Relaxed structures from a DFT study of cleavage through a sheet of interstitial H in the (111) plane of Si (Fd-3m); 3.9 H per nm² or 1 per 2 primitive cells of the plane, neutral cell, cut between atomic planes 2.36 Å apart

They can include metastable forms, forms that only their symmetry keeps from distorting, and reference structures, such as a clean host or a free molecule. Many lattices were held, and may come from another functional. Learned potentials proposed many of the starting structures, and made any amorphous part.

A slab (24 Si atoms, net moment 4 μB), relaxed in r2SCAN with the first 8 atoms held:
24
Lattice="3.8467 0 0 0 6.6626 0 0 0 29" pbc="T T F"
Si 0 0 12.532
Si 1.923 3.331 12.532
Si 1.923 1.11 13.317
Si 0 4.442 13.317
Si 1.923 1.11 15.672
Si 0 4.442 15.672
Si 0 2.221 16.458
Si 1.923 5.552 16.458
Si 1.923 1.112 6.323
Si 0 4.444 6.323
Si 0 2.222 7.018
Si 1.923 5.554 7.018
Si 0 2.222 9.396
Si 1.923 5.554 9.396
Si 0 0.001 10.174
Si 1.923 3.332 10.174
Si 0 2.22 18.815
Si 1.923 5.551 18.815
Si 1.923 3.33 19.593
Si 0 6.661 19.593
Si 1.923 3.33 21.971
Si 0 6.661 21.971
Si 1.923 1.109 22.666
Si 0 4.44 22.666

A slab (24 Si atoms), relaxed in r2SCAN with the first 8 atoms held:
24
Lattice="3.8467 0 0 0 6.6626 0 0 0 29" pbc="T T F"
Si 3.844 0.002 12.532
Si 1.921 3.333 12.532
Si 1.921 1.112 13.317
Si 3.844 4.443 13.317
Si 1.921 1.112 15.672
Si 3.844 4.443 15.672
Si 3.844 2.223 16.458
Si 1.921 5.554 16.458
Si 3.844 1.155 5.849
Si 1.921 0.028 6.318
Si 1.921 4.517 7.116
Si 3.844 3.126 7.163
Si 1.921 5.481 9.338
Si 3.844 2.288 9.398
Si 3.844 6.655 10.076
Si 1.921 3.318 10.25
Si 1.921 5.569 18.739
Si 3.844 2.232 18.913
Si 3.844 6.599 19.591
Si 1.921 3.406 19.651
Si 3.844 5.761 21.827
Si 1.921 4.37 21.873
Si 1.921 2.196 22.671
Si 3.844 1.069 23.141

A slab (1 H and 24 Si atoms), relaxed in r2SCAN with the first 8 atoms held:
25
Lattice="3.8467 0 0 0 6.6626 0 0 0 29" pbc="T T F"
Si 3.844 0 12.532
Si 1.921 3.331 12.532
Si 1.921 1.11 13.317
Si 3.844 4.442 13.317
Si 1.921 1.11 15.672
Si 3.844 4.442 15.672
Si 3.844 2.221 16.458
Si 1.921 5.552 16.458
Si 3.844 1.16 5.842
Si 1.921 0.039 6.321
Si 1.921 4.523 7.116
Si 3.844 3.129 7.162
Si 1.921 5.483 9.338
Si 3.844 2.289 9.398
Si 3.844 6.656 10.077
Si 1.921 3.32 10.249
Si 3.844 2.224 18.819
Si 1.921 5.556 18.813
Si 3.844 0.004 19.596
Si 1.921 3.335 19.587
Si 1.921 3.262 21.941
Si 3.844 6.588 21.978
Si 1.921 1.033 22.59
Si 3.844 4.36 22.716
H 3.844 4.371 24.207

A slab (1 H and 24 Si atoms, net moment 1 μB), relaxed in r2SCAN with the first 8 atoms held:
25
Lattice="3.8467 0 0 0 6.6626 0 0 0 29" pbc="T T F"
Si 3.844 0 12.532
Si 1.921 3.331 12.532
Si 1.921 1.11 13.317
Si 3.844 4.442 13.317
Si 1.921 1.11 15.672
Si 3.844 4.442 15.672
Si 3.844 2.221 16.458
Si 1.921 5.552 16.458
Si 3.844 1.152 5.848
Si 1.92 0.025 6.32
Si 1.921 4.512 7.115
Si 3.844 3.123 7.163
Si 1.921 5.48 9.337
Si 3.845 2.287 9.398
Si 3.845 6.654 10.077
Si 1.922 3.317 10.25
Si 3.844 2.22 18.82
Si 1.92 5.552 18.807
Si 1.92 3.335 19.599
Si 3.845 6.658 19.591
Si 1.924 3.339 21.96
Si 0 6.66 21.958
Si 1.923 1.116 22.647
Si 0 4.443 22.723
H 3.841 4.449 24.216

A periodic cell of the crystal with a sheet of the guest (1 H and 24 Si atoms), relaxed in r2SCAN with its height free:
25
Lattice="3.8467 0 0 0 6.6626 0 0 0 18.9932" pbc="T T T"
Si 3.802 4.818 1.073
Si 1.881 1.053 1.197
H 3.786 3.295 1.556
Si 1.878 5.578 2.086
Si 3.805 1.833 2.199
Si 1.88 5.539 4.442
Si 3.804 2.181 4.499
Si 1.881 3.317 5.228
Si 3.804 6.623 5.259
Si 1.881 3.321 7.591
Si 3.804 6.642 7.612
Si 1.881 1.1 8.383
Si 3.804 4.425 8.386
Si 1.881 1.125 10.742
Si 3.804 4.453 10.739
Si 3.804 2.239 11.525
Si 1.881 5.565 11.526
Si 3.804 2.267 13.877
Si 1.881 5.588 13.884
Si 3.804 0.05 14.65
Si 1.881 3.367 14.679
Si 3.804 0.073 17
Si 1.881 3.373 17.045
Si 1.881 1.147 17.831
Si 3.804 4.52 17.759

A periodic cell of the crystal with a sheet of the guest (1 H and 24 Si atoms), relaxed in r2SCAN with its height free:
25
Lattice="3.8467 0 0 0 6.6626 0 0 0 18.9724" pbc="T T T"
Si 3.716 4.333 1.02
Si 1.89 1.217 1.097
H 1.33 4.804 1.339
Si 3.809 2.215 1.969
Si 2.343 5.864 2.124
Si 0.001 2.28 4.323
Si 1.944 5.624 4.401
Si 1.929 3.384 5.116
Si 0.018 0.076 5.157
Si 0.017 0.074 7.51
Si 1.924 3.396 7.479
Si 1.936 1.181 8.286
Si 0 4.505 8.269
Si 1.904 1.16 10.636
Si 3.825 4.488 10.629
Si 3.823 2.267 11.418
Si 1.9 5.598 11.417
Si 3.797 2.246 13.768
Si 1.882 5.582 13.778
Si 1.87 3.353 14.546
Si 3.804 0.028 14.567
Si 3.791 0.02 16.927
Si 1.84 3.335 16.899
Si 1.871 1.126 17.717
Si 3.756 4.447 17.657

A periodic cell of the crystal with a sheet of the guest (1 H and 24 Si atoms), relaxed in r2SCAN with its height free:
25
Lattice="3.8467 0 0 0 6.6626 0 0 0 19.1749" pbc="T T T"
H 1.914 1.116 0.003
Si 3.832 4.467 1.198
Si 1.912 1.135 1.65
Si 1.909 5.51 2.096
Si 3.835 2.313 2.174
Si 3.833 2.25 4.516
Si 1.909 5.538 4.464
Si 3.832 0.003 5.236
Si 1.909 3.342 5.308
Si 1.909 3.336 7.65
Si 3.832 6.662 7.608
Si 1.909 1.109 8.408
Si 3.832 4.445 8.416
Si 1.908 1.108 10.769
Si 3.832 4.434 10.763
Si 1.908 5.543 11.529
Si 3.832 2.217 11.57
Si 3.832 2.214 13.943
Si 1.909 5.538 13.871
Si 1.908 3.342 14.713
Si 3.832 6.63 14.664
Si 3.828 6.565 17.006
Si 1.907 3.369 17.08
Si 1.904 1.082 17.525
Si 3.83 4.41 17.98
